Relaxed surfaces of TiVZr2N4 (R-3m)

Miller indices refer to the conventional cell with roughly a = 3.2 Å, c = 30.0 Å. A slab's termination, or an adsorbate's site, needn't be the most stable one. Unless it was free, the lattice is the bulk crystal's, which may come from another functional.

A (01-18) slab (80 N, 20 Ti, 20 V and 40 Zr atoms), relaxed in r2SCAN:
160
Lattice="6.3057 0 0 3.154 24.7731 0 0 0 23.9038" pbc="T T F"
N 1.602 1.759 7.483
N 4.754 1.759 7.483
N 1.584 4.926 7.513
N 4.737 4.926 7.513
N 1.588 7.929 7.524
N 4.741 7.929 7.524
N 1.564 11.101 7.515
N 4.717 11.101 7.515
N 4.704 14.142 7.489
N 7.857 14.142 7.489
N 4.722 17.308 7.513
N 7.875 17.308 7.513
N 4.718 20.314 7.519
N 7.871 20.314 7.519
N 4.744 23.49 7.508
N 7.897 23.49 7.508
Zr 3.154 3.331 7.583
Zr 6.307 3.331 7.583
Zr 3.174 9.582 7.607
Zr 6.327 9.582 7.607
Zr 3.152 15.713 7.584
Zr 6.304 15.713 7.584
Zr 3.134 21.97 7.599
Zr 6.287 21.97 7.599
V 0.072 0.213 7.676
V 3.225 0.213 7.676
Ti 3.166 6.382 7.728
Ti 6.319 6.382 7.728
V 3.083 12.598 7.684
V 6.236 12.598 7.684
Ti 3.139 18.767 7.724
Ti 6.291 18.767 7.724
N 3.118 0.115 9.714
N 6.271 0.115 9.714
Zr 1.586 1.687 9.723
Zr 4.739 1.687 9.723
N 3.158 3.317 9.738
N 6.311 3.317 9.738
N 3.156 6.33 9.726
N 6.309 6.33 9.726
N 3.188 9.528 9.733
N 6.341 9.528 9.733
V 1.664 11.022 9.748
V 4.817 11.022 9.748
N 3.188 12.501 9.719
N 6.341 12.501 9.719
Zr 4.722 14.075 9.731
Zr 7.875 14.075 9.731
N 3.149 15.705 9.735
N 6.301 15.705 9.735
N 3.15 18.718 9.724
N 6.303 18.718 9.724
N 3.12 21.915 9.724
N 6.273 21.915 9.724
V 4.643 23.412 9.739
V 7.796 23.412 9.739
Ti 1.581 4.847 9.754
Ti 4.734 4.847 9.754
Zr 1.58 7.936 9.79
Zr 4.733 7.936 9.79
Ti 4.723 17.234 9.753
Ti 7.875 17.234 9.753
Zr 4.727 20.324 9.783
Zr 7.88 20.324 9.783
N 1.578 4.709 11.935
N 4.731 4.709 11.935
Zr 3.154 6.332 11.943
Zr 6.307 6.332 11.943
N 1.554 10.906 11.885
N 4.707 10.906 11.885
N 4.728 17.098 11.93
N 7.88 17.098 11.93
Zr 3.149 18.721 11.939
Zr 6.302 18.721 11.939
V 3.202 21.802 11.945
V 6.355 21.802 11.945
N 4.752 23.295 11.877
N 7.905 23.295 11.877
Zr 3.15 0.111 11.96
Zr 6.303 0.111 11.96
N 1.574 1.734 11.969
N 4.727 1.734 11.969
Ti 3.152 3.221 11.952
Ti 6.305 3.221 11.952
N 1.553 7.92 12.027
N 4.706 7.92 12.027
V 3.103 9.413 11.959
V 6.256 9.413 11.959
Zr 3.157 12.495 11.965
Zr 6.31 12.495 11.965
N 4.731 14.117 11.973
N 7.884 14.117 11.973
Ti 3.153 15.608 11.952
Ti 6.306 15.608 11.952
N 4.751 20.31 12.019
N 7.904 20.31 12.019
Ti 1.571 1.596 14.15
Ti 4.724 1.596 14.15
Zr 1.579 10.892 14.121
Zr 4.732 10.892 14.121
Zr 4.726 23.28 14.114
Zr 7.878 23.28 14.114
N 3.149 0.113 14.177
N 6.301 0.113 14.177
N 3.147 3.125 14.166
N 6.3 3.125 14.166
Zr 1.565 4.756 14.181
Zr 4.718 4.756 14.181
N 3.186 6.328 14.19
N 6.339 6.328 14.19
V 1.662 7.804 14.165
V 4.815 7.804 14.165
N 3.186 9.301 14.18
N 6.339 9.301 14.18
N 3.156 12.498 14.18
N 6.309 12.498 14.18
Ti 4.736 13.982 14.151
Ti 7.889 13.982 14.151
N 3.157 15.511 14.169
N 6.31 15.511 14.169
Zr 4.737 17.141 14.173
Zr 7.889 17.141 14.173
N 3.118 18.715 14.185
N 6.27 18.715 14.185
V 4.641 20.194 14.156
V 7.794 20.194 14.156
N 3.118 21.688 14.171
N 6.27 21.688 14.171
Ti 3.138 0.061 16.176
Ti 6.291 0.061 16.176
V 3.08 6.229 16.228
V 6.232 6.229 16.228
Ti 3.167 12.449 16.18
Ti 6.32 12.449 16.18
V 3.222 18.617 16.219
V 6.375 18.617 16.219
Zr 3.151 3.112 16.32
Zr 6.303 3.112 16.32
Zr 3.172 9.245 16.304
Zr 6.325 9.245 16.304
Zr 3.154 15.503 16.32
Zr 6.307 15.503 16.32
Zr 3.132 21.634 16.296
Zr 6.285 21.634 16.296
N 1.567 1.517 16.391
N 4.72 1.517 16.391
N 1.55 4.684 16.421
N 4.703 4.684 16.421
N 1.562 7.726 16.396
N 4.715 7.726 16.396
N 1.587 10.901 16.385
N 4.74 10.901 16.385
N 4.736 13.908 16.39
N 7.889 13.908 16.39
N 4.755 17.074 16.415
N 7.907 17.074 16.415
N 4.741 20.114 16.389
N 7.894 20.114 16.389
N 4.717 23.286 16.379
N 7.87 23.286 16.379

A (0 1 -1 11) slab (48 N, 12 Ti, 12 V and 24 Zr atoms), relaxed in r2SCAN with the first 36 atoms held:
96
Lattice="6.3057 0 0 -1.5762 14.17 0 0 0 26.3768" pbc="T T F"
V -0.081 6.118 11.161
V 3.072 6.118 11.161
N 1.55 7.609 11.358
N 4.703 7.609 11.358
Zr 0.008 9.159 11.625
Zr 3.161 9.159 11.625
N 1.581 10.741 11.919
N 4.733 10.741 11.919
Ti 0.001 12.235 12.126
Ti 3.153 12.235 12.126
N 1.573 13.73 12.333
N 4.726 13.73 12.333
Zr 1.57 1.142 12.626
Zr 4.723 1.142 12.626
N 0.027 2.691 12.894
N 3.18 2.691 12.894
V 1.658 4.183 13.09
V 4.811 4.183 13.09
N 0.028 5.675 13.286
N 3.181 5.675 13.286
Zr 1.571 7.224 13.554
Zr 4.724 7.224 13.554
N -0.003 8.806 13.848
N 3.15 8.806 13.848
Ti 1.577 10.301 14.055
Ti 4.73 10.301 14.055
N 0.004 11.795 14.261
N 3.157 11.795 14.261
Zr 1.584 13.378 14.555
Zr 4.737 13.378 14.555
N 1.55 0.756 14.823
N 4.703 0.756 14.823
V -0.08 2.248 15.019
V 3.073 2.248 15.019
N 1.551 3.74 15.216
N 4.703 3.74 15.216
N 1.584 11.79 7.583
N 4.737 11.79 7.583
Zr 0.01 13.104 7.806
Zr 3.163 13.104 7.806
N 0.003 0.565 8.055
N 3.156 0.565 8.055
Ti 1.577 1.906 8.47
Ti 4.729 1.906 8.47
N -0.002 3.441 8.489
N 3.151 3.441 8.489
Zr 1.565 5.037 8.829
Zr 4.718 5.037 8.829
N 0.018 6.535 8.981
N 3.171 6.535 8.981
V 1.642 7.953 9.371
V 4.795 7.953 9.371
N 0.028 9.454 9.434
N 3.181 9.454 9.434
Zr 1.586 10.963 9.448
Zr 4.739 10.963 9.448
N 0.009 12.652 9.916
N 3.162 12.652 9.916
Ti 0.004 0.031 10.228
Ti 3.156 0.031 10.228
N 1.581 1.492 10.431
N 4.734 1.492 10.431
Zr 0.004 3.072 10.725
Zr 3.157 3.072 10.725
N 1.549 4.657 10.923
N 4.702 4.657 10.923
Zr 0.001 5.32 15.46
Zr 3.154 5.32 15.46
N 1.578 6.895 15.756
N 4.73 6.895 15.756
Ti -0.001 8.35 15.959
Ti 3.151 8.35 15.959
N 1.57 9.85 16.214
N 4.723 9.85 16.214
Zr -0.014 11.48 16.456
Zr 3.138 11.48 16.456
N 1.578 13.071 16.766
N 4.731 13.071 16.766
V 1.6 0.471 16.876
V 4.753 0.471 16.876
N 0.009 1.868 17.199
N 3.162 1.868 17.199
Zr 1.569 3.374 17.341
Zr 4.722 3.374 17.341
N -0.005 4.984 17.697
N 3.148 4.984 17.697
Ti 1.568 6.528 17.733
Ti 4.721 6.528 17.733
N -0.002 7.919 18.151
N 3.151 7.919 18.151
Zr 1.576 9.512 18.336
Zr 4.729 9.512 18.336
V 1.535 12.396 18.611
V 4.688 12.396 18.611
N -0.008 11.063 18.724
N 3.144 11.063 18.724

A (01-15) slab (48 N, 12 Ti, 12 V and 24 Zr atoms), relaxed in r2SCAN:
96
Lattice="6.3057 0 0 -1.5755 10.9995 0 0 0 29.9097" pbc="T T F"
Ti 3.153 9.445 7.761
N 1.7 8.222 7.873
N 4.594 8.217 7.873
Zr 3.151 6.58 8.202
Zr 0.006 6.869 8.186
N 1.51 5.207 8.411
N 4.749 5.193 8.42
V -0.061 3.83 8.931
N 1.571 2.33 9.034
V 3.101 3.776 8.953
N 4.716 2.352 9.097
Zr 0.023 0.894 9.359
Zr 3.165 0.877 9.37
N 3.161 10.197 9.592
N 0.007 10.251 9.716
Ti 1.536 8.742 9.962
Ti 4.765 8.744 9.97
N 3.151 7.214 10.294
N -0.001 7.251 10.283
Zr 1.564 5.655 10.635
Zr 4.732 5.66 10.636
N 0.038 4.097 10.931
N 3.191 4.092 10.934
V 1.653 2.65 11.26
V 4.823 2.659 11.277
N 0.026 1.189 11.504
N 3.192 1.183 11.503
Zr 3.155 10.589 11.778
Zr -0.003 10.681 11.872
N 1.566 9.063 12.135
N 4.75 9.06 12.131
Ti 0.011 7.619 12.423
Ti 3.162 7.556 12.52
N 1.582 6.129 12.821
N 4.732 6.128 12.824
Zr 3.154 4.532 13.092
Zr 0.001 4.552 13.114
N 1.551 2.983 13.382
N 4.701 2.982 13.395
V -0.085 1.524 13.716
V 3.098 1.522 13.722
N 4.708 0.058 14.03
N 1.553 0.072 14.068
Zr 1.593 9.538 14.345
Zr 4.73 9.526 14.337
N 0.007 7.943 14.607
N 3.156 7.937 14.609
Ti 1.579 6.46 14.957
Ti 4.732 6.46 14.957
N 0.003 4.982 15.305
N 3.152 4.977 15.307
Zr 1.565 3.381 15.569
Zr 4.734 3.394 15.577
N 3.182 1.848 15.846
N 0.026 1.861 15.884
V 1.637 0.398 16.193
V 4.82 0.395 16.199
N 1.608 9.936 16.533
N 4.764 9.937 16.519
Zr 0.005 8.387 16.822
Zr 3.158 8.368 16.8
N 1.577 6.791 17.094
N 4.732 6.792 17.09
Ti -0.003 5.363 17.394
Ti 3.148 5.301 17.491
N 1.593 3.857 17.779
N 4.715 3.86 17.784
Zr 3.162 2.238 18.042
Zr 0.004 2.33 18.136
N 1.542 0.737 18.412
N 4.708 0.731 18.411
V 4.642 10.261 18.637
V 1.506 10.269 18.654
N -0.032 8.827 18.98
N 3.121 8.823 18.984
Zr 1.595 7.264 19.28
Zr 4.733 7.259 19.278
N 0.008 5.706 19.62
N 3.159 5.669 19.631
Ti 4.699 4.175 19.945
Ti 1.623 4.177 19.953
N 3.152 2.668 20.199
N -0.002 2.722 20.322
Zr 1.57 1.043 20.545
Zr 4.711 1.026 20.555
N 4.749 10.567 20.818
N 1.588 10.59 20.88
V 0.058 9.144 20.962
V 3.219 9.089 20.984
N 1.649 7.712 21.504
N 4.715 7.727 21.495
Zr 3.153 6.05 21.728
Zr 0.008 6.339 21.712
N 1.459 4.698 22.042
N 4.87 4.702 22.041
Ti 0.006 3.474 22.153
